Relaxed structures from a DFT study of an O vacancy near the interface of SiO2 on Si(110)

They can include metastable forms and reference structures, such as a clean host or a free molecule. Learned potentials proposed many of the starting structures, and made any amorphous part.

A periodic cell (H6O72Si152), relaxed in r2SCAN:
230
Lattice="10.8886 0 0 0 11.5491 0 -0.1241 0.8352 31.0585" pbc="T T T"
Si 1.514 4.036 0.445
Si 1.536 0.283 0.575
Si 7.972 2.123 0.561
Si 2.867 5.992 0.634
Si 7.991 6.043 0.614
Si 2.943 2.169 0.707
Si 1.454 7.861 0.655
Si 2.749 9.829 0.679
Si 6.664 0.18 0.8
Si 6.707 4.092 0.81
Si 6.724 8.001 0.829
Si 8.105 9.899 0.784
Si 9.525 2.171 2.395
Si 0.056 4.082 2.387
Si 9.547 6.01 2.427
Si 0.045 0.274 2.461
Si 0.021 7.93 2.54
Si 9.571 9.884 2.603
Si 5.374 0.231 2.73
Si 4.071 2.185 2.747
Si 5.428 4.091 2.746
Si 4.081 6.005 2.659
Si 5.403 7.962 2.74
Si 4.021 9.86 2.667
Si 8.206 2.177 4.421
Si 1.309 4.106 4.44
Si 8.211 6.021 4.436
Si 1.317 0.264 4.483
Si 2.679 6.022 4.534
Si 1.325 7.945 4.518
Si 8.2 9.881 4.535
Si 6.835 0.254 4.555
Si 2.662 2.188 4.587
Si 6.854 4.102 4.572
Si 6.844 7.949 4.573
Si 2.663 9.88 4.559
Si -0.014 0.265 6.435
Si 9.517 2.186 6.396
Si -0.018 4.115 6.4
Si 4.076 6.032 6.444
Si 9.515 6.04 6.412
Si 5.444 0.268 6.464
Si 4.075 2.194 6.474
Si 5.453 4.113 6.472
Si -0.013 7.959 6.459
Si 5.445 7.959 6.474
Si 4.075 9.889 6.458
Si 9.522 9.887 6.476
Si 8.153 2.197 8.338
Si 1.351 4.123 8.339
Si 1.359 0.272 8.366
Si 6.788 0.273 8.396
Si 2.718 2.2 8.394
Si 6.792 4.122 8.401
Si 2.722 6.045 8.376
Si 8.15 6.051 8.35
Si 1.361 7.97 8.383
Si 6.785 7.972 8.411
Si 2.724 9.896 8.399
Si 8.149 9.896 8.393
Si -0.008 0.279 10.296
Si 5.43 0.281 10.327
Si 4.067 2.208 10.327
Si 9.516 2.204 10.265
Si -0.014 4.135 10.27
Si 5.433 4.133 10.328
Si 4.071 6.058 10.313
Si 9.514 6.062 10.277
Si -0.002 7.982 10.316
Si 5.434 7.984 10.347
Si 4.069 9.905 10.345
Si 9.521 9.903 10.311
Si 2.69 2.215 12.24
Si 8.154 2.211 12.195
Si 1.337 4.15 12.207
Si 6.799 4.144 12.247
Si 2.707 6.071 12.235
Si 8.16 6.073 12.212
Si 8.171 9.913 12.245
Si 1.337 11.832 12.24
Si 6.798 11.827 12.245
Si 1.343 7.995 12.265
Si 6.795 8.002 12.28
Si 2.709 9.918 12.284
Si 4.079 2.209 14.139
Si 9.527 2.216 14.101
Si -0.018 4.15 14.136
Si 4.088 6.095 14.148
Si 9.506 6.09 14.142
Si 5.42 4.141 14.166
Si -0.007 8.005 14.211
Si 5.422 8.023 14.217
Si 4.042 9.932 14.25
Si 9.503 9.917 14.194
Si -0.012 11.841 14.177
Si 5.427 11.847 14.168
Si 8.206 2.231 16.027
Si 1.471 4.137 15.968
Si 8.065 6.094 16.006
Si 2.791 2.198 16.092
Si 6.786 4.13 16.081
Si 2.728 6.099 16.055
Si 8.075 9.94 16.082
Si 1.338 11.884 16.122
Si 6.776 11.886 16.096
Si 1.316 8.008 16.184
Si 6.688 8.031 16.213
Si 2.69 9.943 16.23
Si 9.499 5.98 17.82
Si 9.632 2.365 17.917
Si 0.167 4.232 17.855
Si 4.031 6.025 18.008
Si 10.678 8.003 18.02
Si 9.421 10.009 17.983
Si -0.047 11.867 18.046
Si 4.135 2.232 18.05
Si 5.473 4.16 18.057
Si 5.484 11.852 18.079
Si 5.26 8 18.196
Si 3.974 10.057 18.264
O 8.575 2.783 19.116
O 8.607 5.545 19.149
H 3.214 2.247 19.228
O 0.973 4.381 19.302
O 6.388 4.18 19.443
O 3.089 5.957 19.357
O 8.575 10.165 19.401
O 0.828 11.675 19.429
O 6.481 11.79 19.396
O 6.113 7.726 19.6
O 3.108 10.41 19.648
Si 7.982 4.163 19.73
Si 1.871 5.367 20.23
Si 0.26 7.971 20.307
Si 7.479 10.913 20.321
Si 1.704 10.744 20.429
O 1.016 6.613 20.8
O 1.034 9.317 20.775
H 9.82 7.988 20.947
Si 6.124 8.237 21.128
O 6.681 9.756 21.128
O 8.395 4.108 21.27
O 8.154 11.914 21.407
O 2.42 4.539 21.49
O 4.636 8.261 21.789
O 1.744 11.536 21.837
O 6.99 7.24 22.086
O 4.867 3.936 22.329
O 2.919 2.134 22.469
Si 3.268 3.707 22.555
Si 8.719 4.627 22.745
O 6.6 2.04 22.775
O 9.191 6.186 22.794
Si 7.697 0.868 22.884
Si 1.926 1.015 23.082
Si 6.039 3.439 23.343
Si 8.107 7.299 23.274
O 9.903 3.75 23.391
Si 4.447 8.348 23.397
O 7.293 4.449 23.519
O 8.414 8.895 23.458
O 6.978 11.185 23.61
O 0.605 1.726 23.731
O 8.932 1.341 23.806
O 3.198 9.282 23.773
O 4.136 6.863 23.991
O 5.818 8.93 24.049
O 2.916 4.129 24.088
Si 7.219 9.726 24.217
Si 10.097 2.381 24.258
O 2.612 11.759 24.313
H 0.365 9.124 24.637
O 0.76 9.997 24.655
O 5.334 3.297 24.804
O 7.835 6.86 24.831
Si 2.355 10.23 24.785
Si 3.898 3.818 25.349
Si 3.638 6.697 25.53
O 2.035 6.962 25.625
O 7.591 9.928 25.777
O 10.317 7.122 25.884
Si 8.832 6.45 26.044
O 9.082 4.85 26.05
O 4.027 5.239 26.123
H 6.676 0.716 26.302
O 3.274 2.664 26.273
O 2.853 9.984 26.312
O 4.409 7.846 26.351
Si 9.502 3.347 26.532
Si 0.828 6.991 26.698
Si 6.767 10.895 26.802
O 5.3 10.287 26.99
Si 4.082 9.258 27.071
O 8.187 2.743 27.313
O 8.176 6.999 27.41
O 1.42 1.223 27.533
O 0.916 5.687 27.619
Si 2.686 2.214 27.696
O 1.015 8.235 27.696
O 10.571 3.469 27.774
O 7.49 10.871 28.249
O 9.899 11.982 28.307
O 2.205 3.55 28.482
Si 0.808 4.366 28.517
O 9.687 9.386 28.484
O 3.791 1.426 28.578
O 7.413 4.894 28.645
O 3.87 8.844 28.624
Si 7.516 3.295 28.69
Si 0.575 12.064 28.716
O 5.994 2.764 28.797
Si 7.444 6.492 28.752
O 5.933 7.083 28.837
Si 0.357 9.127 28.85
O 1.129 10.553 28.908
Si 8.955 10.78 28.871
Si 4.857 2.006 29.648
Si 4.788 7.937 29.61
O 8.36 2.87 30.026
O 0.708 1.29 30.134
O 0.528 4.756 30.071
O 8.32 6.92 30.061
O 0.459 8.469 30.319
O 3.791 6.939 30.41
O 5.56 0.84 30.519
O 8.903 10.87 30.48
O 5.548 8.946 30.616
H 3.57 10.658 30.598
O 4.054 2.991 30.654
H 5.625 5.002 30.737

A periodic cell (H6O72Si152, charge +2), relaxed in r2SCAN:
230
Lattice="10.8886 0 0 0 11.5491 0 -0.1241 0.8352 31.0585" pbc="T T T"
Si 1.512 4.028 0.422
Si 7.981 2.112 0.541
Si 1.54 0.278 0.551
Si 2.875 5.979 0.615
Si 7.997 6.035 0.597
Si 1.456 7.855 0.635
Si 2.955 2.161 0.687
Si 2.758 9.819 0.658
Si 6.662 0.176 0.787
Si 6.71 4.087 0.796
Si 6.724 8.001 0.814
Si 8.116 9.894 0.765
Si 0.056 0.263 2.447
Si 9.526 2.167 2.381
Si 0.063 4.071 2.371
Si 9.548 6.008 2.417
Si 0.031 7.918 2.528
Si 4.082 6.005 2.646
Si 9.573 9.882 2.591
Si 5.378 0.218 2.721
Si 4.07 2.183 2.735
Si 5.436 4.078 2.733
Si 5.412 7.952 2.733
Si 4.018 9.857 2.652
Si 8.211 2.165 4.402
Si 1.308 4.106 4.424
Si 8.218 6.012 4.424
Si 1.318 0.263 4.47
Si 6.833 0.253 4.547
Si 2.688 6.009 4.523
Si 1.324 7.944 4.51
Si 8.207 9.87 4.524
Si 2.67 2.176 4.578
Si 6.853 4.103 4.567
Si 6.844 7.949 4.57
Si 2.672 9.867 4.552
Si -0.008 0.252 6.425
Si 9.514 2.188 6.384
Si -0.011 4.103 6.387
Si 4.074 6.034 6.441
Si 9.514 6.041 6.406
Si 5.45 0.257 6.461
Si 4.073 2.195 6.47
Si 5.459 4.102 6.466
Si -0.007 7.947 6.453
Si 5.451 7.949 6.472
Si 4.072 9.89 6.457
Si 9.52 9.888 6.47
Si 8.16 2.186 8.331
Si 1.346 4.127 8.335
Si 8.157 6.039 8.345
Si 1.352 0.278 8.365
Si 6.785 0.276 8.395
Si 2.722 2.192 8.392
Si 6.79 4.125 8.4
Si 2.724 6.036 8.372
Si 1.354 7.975 8.386
Si 6.782 7.975 8.413
Si 2.726 9.888 8.398
Si 8.156 9.886 8.392
Si 4.062 2.212 10.329
Si 9.509 2.21 10.268
Si -0.01 4.127 10.269
Si 5.436 4.125 10.328
Si 4.065 6.063 10.316
Si 9.509 6.067 10.282
Si -0.001 7.976 10.321
Si 5.435 7.976 10.349
Si 9.513 9.909 10.319
Si -0.005 11.821 10.301
Si 5.434 11.823 10.329
Si 4.061 9.912 10.352
Si 2.693 2.208 12.247
Si 8.152 2.209 12.199
Si 1.334 4.154 12.211
Si 2.708 6.066 12.238
Si 8.156 6.07 12.212
Si 1.331 11.839 12.25
Si 6.79 4.151 12.254
Si 1.336 8.001 12.275
Si 6.786 8.011 12.29
Si 2.709 9.912 12.295
Si 8.168 9.911 12.254
Si 6.788 11.837 12.256
Si 9.518 2.225 14.109
Si -0.02 4.149 14.14
Si 9.497 6.098 14.147
Si 4.069 2.218 14.154
Si 5.418 4.139 14.176
Si 4.08 6.102 14.157
Si -0.009 8.004 14.22
Si 5.42 8.021 14.226
Si 9.496 9.926 14.207
Si -0.014 11.842 14.19
Si 5.425 11.842 14.185
Si 4.032 9.939 14.268
Si 8.202 2.234 16.036
Si 1.46 4.149 15.977
Si 8.057 6.093 16.006
Si 2.786 2.201 16.109
Si 6.773 4.136 16.096
Si 2.724 6.102 16.063
Si 8.072 9.938 16.093
Si 1.329 11.893 16.135
Si 6.771 11.894 16.111
Si 1.305 8.016 16.2
Si 6.679 8.038 16.227
Si 2.684 9.947 16.246
Si 9.488 5.99 17.828
Si 9.621 2.372 17.932
Si 0.161 4.235 17.871
Si 4.019 6.034 18.024
Si 10.671 8.004 18.033
Si 9.414 10.015 18.001
Si 4.124 2.236 18.07
Si 5.462 4.164 18.08
Si -0.052 11.873 18.064
Si 5.483 11.856 18.097
Si 5.256 8.005 18.214
Si 3.967 10.063 18.284
O 8.55 2.793 19.109
O 8.588 5.552 19.141
H 3.196 2.237 19.239
O 0.968 4.391 19.307
O 3.068 5.975 19.357
O 8.566 10.164 19.407
O 0.831 11.682 19.434
O 6.488 11.799 19.398
O 6.377 4.193 19.458
O 6.114 7.734 19.603
Si 7.973 4.173 19.745
O 3.101 10.415 19.656
Si 1.864 5.373 20.248
Si 0.249 7.977 20.332
Si 7.476 10.918 20.338
Si 1.7 10.753 20.447
O 0.999 6.616 20.81
O 1.026 9.324 20.776
H 9.801 7.998 20.951
Si 6.12 8.24 21.14
O 6.667 9.764 21.128
O 8.414 4.119 21.269
O 8.162 11.919 21.41
O 2.427 4.543 21.493
O 4.629 8.259 21.786
O 1.742 11.544 21.846
O 6.994 7.245 22.084
O 4.873 3.941 22.327
O 2.924 2.138 22.466
Si 3.277 3.71 22.561
O 6.612 2.051 22.766
Si 8.729 4.637 22.751
O 9.197 6.198 22.793
Si 7.703 0.876 22.89
Si 1.934 1.024 23.094
Si 6.047 3.445 23.342
Si 8.108 7.306 23.277
O 9.913 3.759 23.391
Si 4.441 8.351 23.398
O 7.299 4.459 23.513
O 8.41 8.903 23.458
O 6.98 11.194 23.611
O 0.616 1.737 23.739
O 8.942 1.347 23.806
O 3.189 9.28 23.771
O 4.144 6.864 23.991
O 5.814 8.939 24.04
O 2.924 4.131 24.092
Si 7.215 9.734 24.218
Si 10.105 2.388 24.256
O 2.621 11.761 24.317
H 0.356 9.138 24.626
O 0.757 10.009 24.657
O 5.346 3.299 24.803
O 7.836 6.863 24.831
Si 2.353 10.232 24.784
Si 3.912 3.821 25.35
Si 3.649 6.695 25.53
O 2.045 6.958 25.625
O 7.579 9.931 25.781
O 10.324 7.119 25.877
O 9.084 4.849 26.049
Si 8.84 6.449 26.035
O 4.041 5.24 26.127
H 6.663 0.722 26.306
O 3.287 2.665 26.275
O 2.849 9.981 26.313
O 4.417 7.847 26.352
Si 9.509 3.345 26.518
Si 0.835 6.986 26.688
Si 6.757 10.9 26.802
O 5.293 10.292 27.012
Si 4.079 9.258 27.068
O 8.194 2.74 27.304
O 8.187 6.997 27.407
O 1.429 1.215 27.526
O 0.922 5.687 27.621
Si 2.692 2.21 27.688
O 1.016 8.23 27.692
O 10.576 3.461 27.766
O 7.486 10.877 28.251
O 9.903 11.978 28.293
O 2.207 3.538 28.49
Si 0.811 4.359 28.502
O 9.683 9.381 28.489
O 3.791 1.419 28.581
O 3.862 8.835 28.623
Si 7.527 3.291 28.675
O 7.421 4.89 28.661
Si 7.452 6.489 28.739
Si 0.578 12.056 28.7
O 6.008 2.755 28.8
O 5.941 7.078 28.837
Si 0.355 9.12 28.838
O 1.127 10.546 28.919
Si 8.955 10.781 28.855
Si 4.865 1.997 29.635
Si 4.788 7.929 29.593
O 8.372 2.864 30.019
O 0.705 1.283 30.126
O 0.524 4.743 30.065
O 8.325 6.924 30.057
O 0.459 8.455 30.313
O 3.801 6.925 30.405
O 5.557 0.828 30.517
O 8.909 10.883 30.471
O 5.54 8.933 30.618
H 3.588 10.659 30.586
O 4.074 2.986 30.656
H 5.622 4.987 30.73

A periodic cell (H6O72Si152, charge +1, net moment 1 μB), relaxed in r2SCAN:
230
Lattice="10.8886 0 0 0 11.5491 0 -0.1241 0.8352 31.0585" pbc="T T T"
Si 1.465 0.346 0.643
Si 1.483 4.168 0.63
Si 1.445 7.933 0.649
Si 2.862 6.071 0.737
Si 7.965 6.083 0.699
Si 2.717 9.908 0.71
Si 7.871 2.146 0.805
Si 6.673 8.028 0.835
Si 8.018 9.948 0.808
Si 6.551 0.222 0.889
Si 2.808 2.252 0.878
Si 6.67 4.147 0.926
Si 10.875 0.286 2.52
Si 9.507 2.202 2.511
Si -0.008 4.14 2.495
Si 9.51 6.066 2.496
Si 10.874 7.983 2.535
Si 9.496 9.913 2.628
Si 4.048 6.073 2.746
Si 3.95 9.885 2.717
Si 5.282 0.25 2.808
Si 5.351 4.139 2.823
Si 5.368 8.014 2.764
Si 4.013 2.222 2.85
Si 1.271 0.278 4.531
Si 8.156 2.201 4.495
Si 1.268 4.138 4.516
Si 8.16 6.06 4.483
Si 1.262 7.974 4.54
Si 6.792 0.274 4.594
Si 6.815 4.133 4.617
Si 2.624 6.06 4.592
Si 6.801 7.986 4.603
Si 2.608 9.894 4.607
Si 8.158 9.906 4.575
Si 2.601 2.21 4.67
Si 9.472 6.055 6.449
Si 5.403 0.276 6.497
Si 10.832 0.275 6.476
Si 4.039 2.204 6.525
Si 9.48 2.197 6.452
Si 5.41 4.127 6.508
Si 10.824 4.131 6.455
Si 4.038 6.048 6.482
Si 5.404 7.973 6.5
Si 10.828 7.971 6.484
Si 4.036 9.898 6.486
Si 9.484 9.9 6.507
Si 1.328 0.271 8.393
Si 6.759 0.27 8.416
Si 2.682 2.199 8.432
Si 8.117 2.196 8.38
Si 1.32 4.122 8.375
Si 6.76 4.121 8.425
Si 2.686 6.044 8.404
Si 8.112 6.049 8.376
Si 1.328 7.968 8.396
Si 6.754 7.971 8.427
Si 2.687 9.894 8.414
Si 8.114 9.894 8.416
Si 4.044 2.191 10.344
Si 9.492 2.189 10.296
Si -0.042 4.12 10.296
Si 5.402 4.116 10.342
Si 4.047 6.042 10.325
Si 9.49 6.045 10.288
Si -0.03 7.964 10.325
Si 4.045 9.889 10.34
Si 9.498 9.886 10.32
Si -0.036 11.813 10.317
Si 5.401 11.814 10.332
Si 5.404 7.968 10.353
Si 2.673 2.185 12.248
Si 8.132 2.183 12.22
Si 1.325 4.117 12.218
Si 6.777 4.112 12.247
Si 2.69 6.039 12.239
Si 8.132 6.04 12.21
Si 8.147 9.884 12.241
Si 1.324 11.804 12.248
Si 6.781 11.8 12.233
Si 1.329 7.963 12.262
Si 6.777 7.971 12.273
Si 2.689 9.887 12.264
Si 4.065 2.166 14.138
Si 9.514 2.176 14.123
Si -0.032 4.104 14.134
Si 4.082 6.05 14.138
Si 9.499 6.037 14.117
Si 5.417 11.806 14.145
Si 5.41 4.094 14.163
Si -0.031 7.955 14.192
Si 5.417 7.975 14.206
Si 4.039 9.886 14.2
Si 9.499 9.876 14.168
Si -0.03 11.801 14.177
Si 1.445 4.088 15.969
Si 2.706 6.045 16.025
Si 8.096 6.023 15.991
Si 6.793 11.833 16.048
Si 2.752 2.146 16.07
Si 8.22 2.178 16.07
Si 6.793 4.071 16.064
Si 2.654 9.872 16.126
Si 8.097 9.887 16.056
Si 1.309 11.828 16.123
Si 1.292 7.943 16.154
Si 6.74 7.959 16.166
Si 9.514 5.927 17.827
Si 0.183 4.174 17.889
Si 4.04 5.962 17.943
Si 4.104 2.151 18.003
Si 9.637 2.316 17.994
Si 5.443 4.078 18
Si 10.707 7.944 18.035
Si 9.425 9.935 17.972
Si 5.427 11.762 17.952
Si 5.321 7.897 18.1
Si 4.013 9.899 18.056
Si -0.04 11.796 18.088
O 8.571 5.527 19.131
H 3.213 2.15 19.203
O 8.604 2.779 19.206
O 1.036 4.32 19.313
O 3.115 5.964 19.306
O 8.495 10.033 19.339
O 6.385 11.666 19.289
O 6.348 4.119 19.388
O 3.127 10.104 19.439
O 0.905 11.558 19.428
O 6.103 7.662 19.557
Si 7.927 4.163 19.725
Si 1.959 5.31 20.213
Si 7.388 10.816 20.211
Si 0.329 7.885 20.325
Si 1.85 10.574 20.308
O 1.088 6.528 20.83
O 1.076 9.247 20.824
H 9.888 7.897 20.967
Si 6.099 8.173 21.08
O 6.626 9.701 21.103
O 8.041 11.881 21.228
O 8.19 4.224 21.299
O 2.618 4.456 21.412
O 2.272 11.38 21.634
O 4.619 8.191 21.753
O 6.998 7.212 22.056
O 3.409 2.067 22.304
O 5.101 4.07 22.402
Si 3.519 3.679 22.478
Si 10.379 2.204 22.557
Si 7.772 0.855 22.728
Si 8.791 4.636 22.722
Si 2.347 0.95 22.787
O 6.693 2.043 22.817
O 9.22 6.202 22.858
O 10.108 3.753 23.044
O 0.93 1.687 23.063
Si 8.107 7.319 23.236
O 9.218 1.314 23.296
Si 6.2 3.445 23.434
Si 4.451 8.351 23.354
O 8.437 8.908 23.406
O 7.152 11.231 23.618
O 7.515 4.359 23.704
O 3.209 9.287 23.739
O 3.013 3.993 23.997
O 4.131 6.875 23.967
O 5.821 8.994 23.968
H 0.359 9.846 23.98
Si 7.247 9.743 24.175
O 2.762 11.786 24.188
Si 2.438 10.291 24.748
O 7.763 6.956 24.814
O 0.852 9.97 24.793
O 5.417 3.289 24.863
Si 3.938 3.793 25.315
Si 3.606 6.7 25.49
O 2.003 6.959 25.617
O 7.572 9.888 25.759
O 10.255 7.254 25.88
Si 8.764 6.659 26.033
O 8.957 5.02 26.147
O 4.003 5.238 26.057
H 6.602 12.212 26.244
O 3.28 2.709 26.307
O 4.389 7.839 26.318
O 2.941 10.067 26.28
Si 0.793 7.156 26.66
Si 6.765 10.863 26.789
Si 4.083 9.235 27.071
O 5.346 10.201 27.1
Si 8.949 4.101 27.425
O 8.105 7.133 27.441
O 8.023 2.78 27.546
O 1.292 1.428 27.567
O 1.029 8.439 27.596
Si 2.584 2.38 27.709
O 0.779 5.921 27.697
O 10.322 3.831 28.168
O 7.501 10.931 28.224
O 2.089 3.756 28.42
O 9.847 12.098 28.393
O 9.705 9.484 28.521
O 7.765 4.884 28.557
O 3.838 8.741 28.606
O 3.636 1.596 28.672
Si 0.769 4.645 28.654
Si 7.458 6.571 28.796
Si 0.396 9.26 28.819
Si 0.527 12.204 28.762
O 5.724 3.106 28.937
Si 7.293 3.249 28.934
O 5.887 6.907 28.89
O 1.13 10.704 28.906
Si 8.936 10.858 28.907
Si 4.751 7.867 29.623
Si 4.658 2.177 29.77
O 8.296 6.926 30.12
O 0.674 1.406 30.191
O 8.148 2.846 30.215
O 0.587 5.009 30.209
O 0.548 8.537 30.255
O 5.504 1.045 30.543
O 3.769 6.916 30.485
O 8.819 10.931 30.511
O 5.569 8.899 30.554
H 3.56 10.743 30.642
O 3.876 3.14 30.779
H 5.696 4.993 30.761

A periodic cell (H6O72Si152, charge +1, net moment 1 μB), relaxed in r2SCAN:
230
Lattice="10.8886 0 0 0 11.5491 0 -0.1241 0.8352 31.0585" pbc="T T T"
Si 1.454 0.352 0.637
Si 1.482 4.181 0.625
Si 2.863 6.086 0.726
Si 7.961 6.088 0.693
Si 1.44 7.942 0.651
Si 2.712 9.917 0.707
Si 7.867 2.151 0.799
Si 6.67 8.033 0.833
Si 8.014 9.951 0.807
Si 6.547 0.227 0.883
Si 2.8 2.259 0.869
Si 6.667 4.153 0.921
Si 10.874 0.293 2.519
Si 9.506 2.209 2.504
Si -0.007 4.148 2.492
Si 9.509 6.072 2.491
Si 10.871 7.99 2.535
Si 9.495 9.921 2.625
Si 4.05 6.078 2.735
Si 3.949 9.891 2.712
Si 5.281 0.256 2.804
Si 4.008 2.226 2.843
Si 5.349 4.143 2.818
Si 5.367 8.019 2.762
Si 1.273 0.284 4.528
Si 8.158 2.207 4.49
Si 1.27 4.143 4.512
Si 8.161 6.065 4.48
Si 1.264 7.979 4.537
Si 6.793 0.28 4.59
Si 6.816 4.137 4.613
Si 2.627 6.065 4.584
Si 6.803 7.991 4.599
Si 2.61 9.899 4.604
Si 8.159 9.912 4.573
Si 2.603 2.215 4.667
Si 9.484 2.202 6.447
Si 9.476 6.059 6.446
Si 5.407 0.28 6.495
Si 10.836 0.279 6.474
Si 4.044 2.208 6.521
Si 5.414 4.131 6.505
Si 10.828 4.136 6.452
Si 4.042 6.053 6.476
Si 5.408 7.977 6.496
Si 10.832 7.975 6.482
Si 4.04 9.902 6.481
Si 9.488 9.904 6.504
Si 1.335 0.274 8.389
Si 6.765 0.273 8.414
Si 2.69 2.202 8.43
Si 8.123 2.199 8.376
Si 1.328 4.125 8.37
Si 6.766 4.124 8.422
Si 2.693 6.048 8.4
Si 8.118 6.052 8.374
Si 1.335 7.971 8.393
Si 6.761 7.974 8.422
Si 2.694 9.897 8.41
Si 8.121 9.897 8.415
Si 4.054 2.193 10.343
Si 9.501 2.192 10.291
Si -0.033 4.122 10.291
Si 5.411 4.119 10.342
Si 4.056 6.045 10.322
Si 9.499 6.048 10.286
Si -0.021 7.967 10.323
Si 4.054 9.891 10.336
Si 9.507 9.889 10.318
Si -0.027 11.816 10.312
Si 5.411 11.816 10.334
Si 5.414 7.97 10.351
Si 2.684 2.186 12.247
Si 8.144 2.184 12.216
Si 1.336 4.119 12.212
Si 6.791 4.114 12.247
Si 2.7 6.041 12.237
Si 8.147 6.042 12.211
Si 8.161 9.885 12.243
Si 1.334 11.806 12.242
Si 6.794 11.801 12.236
Si 1.339 7.964 12.26
Si 6.792 7.972 12.268
Si 2.699 9.888 12.258
Si 4.08 2.167 14.136
Si 9.527 2.176 14.117
Si -0.017 4.104 14.131
Si 9.514 6.037 14.122
Si 4.095 6.05 14.136
Si 5.431 11.806 14.149
Si 5.423 4.095 14.164
Si -0.015 7.957 14.196
Si 5.43 7.975 14.199
Si 4.054 9.886 14.191
Si 9.512 9.876 14.173
Si -0.015 11.802 14.171
Si 1.469 4.088 15.959
Si 2.73 6.044 16.03
Si 8.103 6.02 15.993
Si 2.779 2.147 16.074
Si 8.229 2.176 16.06
Si 6.802 4.069 16.069
Si 2.682 9.875 16.121
Si 8.104 9.888 16.06
Si 1.338 11.828 16.108
Si 6.8 11.832 16.059
Si 1.315 7.945 16.157
Si 6.75 7.958 16.16
Si 9.523 5.92 17.824
Si 0.195 4.173 17.866
Si 4.125 2.151 18.017
Si 9.66 2.307 17.969
Si 5.47 4.075 18.023
Si 4.059 5.958 17.957
Si 10.709 7.942 18.022
Si 9.441 9.942 17.968
Si 5.46 11.767 17.989
Si 5.337 7.898 18.096
Si 4.038 9.9 18.056
Si -0.014 11.792 18.06
O 8.607 5.504 19.145
H 3.224 2.154 19.209
O 8.64 2.753 19.196
O 1.043 4.319 19.291
O 3.12 5.964 19.311
O 6.433 11.694 19.32
O 6.39 4.102 19.403
O 3.122 10.063 19.422
O 8.548 10.075 19.358
O 0.924 11.55 19.403
O 6.13 7.686 19.549
Si 7.972 4.133 19.735
Si 1.95 5.31 20.202
Si 7.445 10.846 20.243
Si 0.312 7.88 20.31
Si 1.849 10.553 20.286
O 1.072 6.525 20.815
O 1.059 9.24 20.812
H 9.87 7.888 20.951
Si 6.122 8.194 21.072
O 6.673 9.714 21.107
O 8.267 4.161 21.305
O 8.108 11.895 21.282
O 2.59 4.463 21.412
O 2.295 11.349 21.607
O 4.638 8.224 21.737
O 7.004 7.21 22.041
O 3.324 2.061 22.315
O 5.053 4.036 22.391
Si 3.468 3.667 22.477
Si 2.241 0.939 22.735
Si 8.78 4.605 22.749
Si 7.769 0.852 22.777
O 0.777 1.639 22.804
O 6.684 2.038 22.818
O 9.211 6.176 22.853
O 10.063 3.734 23.189
Si 8.109 7.306 23.224
Si 4.45 8.37 23.338
Si 6.16 3.433 23.424
O 8.443 8.897 23.398
O 9.144 1.283 23.5
O 7.089 11.204 23.594
Si 10.446 2.229 23.695
O 7.46 4.369 23.683
O 3.238 9.348 23.719
O 4.087 6.898 23.938
O 2.967 3.992 23.999
O 5.832 8.954 23.976
H 0.348 9.689 23.95
Si 7.246 9.726 24.165
O 2.573 11.808 24.18
Si 2.386 10.285 24.728
O 7.758 6.949 24.803
O 0.824 9.855 24.768
O 5.378 3.278 24.854
Si 3.906 3.8 25.31
Si 3.584 6.714 25.468
O 1.981 6.961 25.602
O 7.59 9.886 25.744
O 10.243 7.258 25.88
O 3.991 5.253 26.032
Si 8.754 6.659 26.026
O 8.95 5.02 26.142
H 6.674 12.228 26.246
O 3.248 2.724 26.311
O 4.361 7.857 26.296
O 2.903 10.084 26.259
Si 0.782 7.16 26.655
Si 6.778 10.864 26.766
Si 4.069 9.266 27.035
O 5.324 10.246 27.005
Si 8.94 4.105 27.424
O 8.093 7.135 27.433
O 8.014 2.784 27.541
O 1.27 1.432 27.572
O 1.029 8.435 27.6
Si 2.563 2.384 27.716
O 0.773 5.918 27.685
O 10.307 3.84 28.178
O 7.479 10.882 28.223
O 2.073 3.756 28.436
O 9.823 12.082 28.382
O 9.698 9.468 28.519
O 7.75 4.889 28.55
O 3.862 8.79 28.582
O 3.622 1.599 28.671
Si 0.757 4.654 28.657
Si 7.447 6.577 28.789
Si 0.391 9.256 28.82
Si 0.501 12.201 28.761
O 5.713 3.106 28.928
Si 7.281 3.254 28.928
O 5.878 6.923 28.88
O 1.115 10.706 28.903
Si 8.919 10.837 28.901
Si 4.748 7.895 29.606
Si 4.649 2.179 29.765
O 8.287 6.931 30.112
O 0.643 1.402 30.192
O 8.138 2.851 30.208
O 0.576 5.03 30.209
O 0.544 8.54 30.258
O 5.499 1.048 30.537
O 3.75 6.951 30.457
O 8.809 10.923 30.505
O 5.57 8.912 30.551
H 3.553 10.749 30.636
O 3.872 3.144 30.775
H 5.691 5.002 30.756
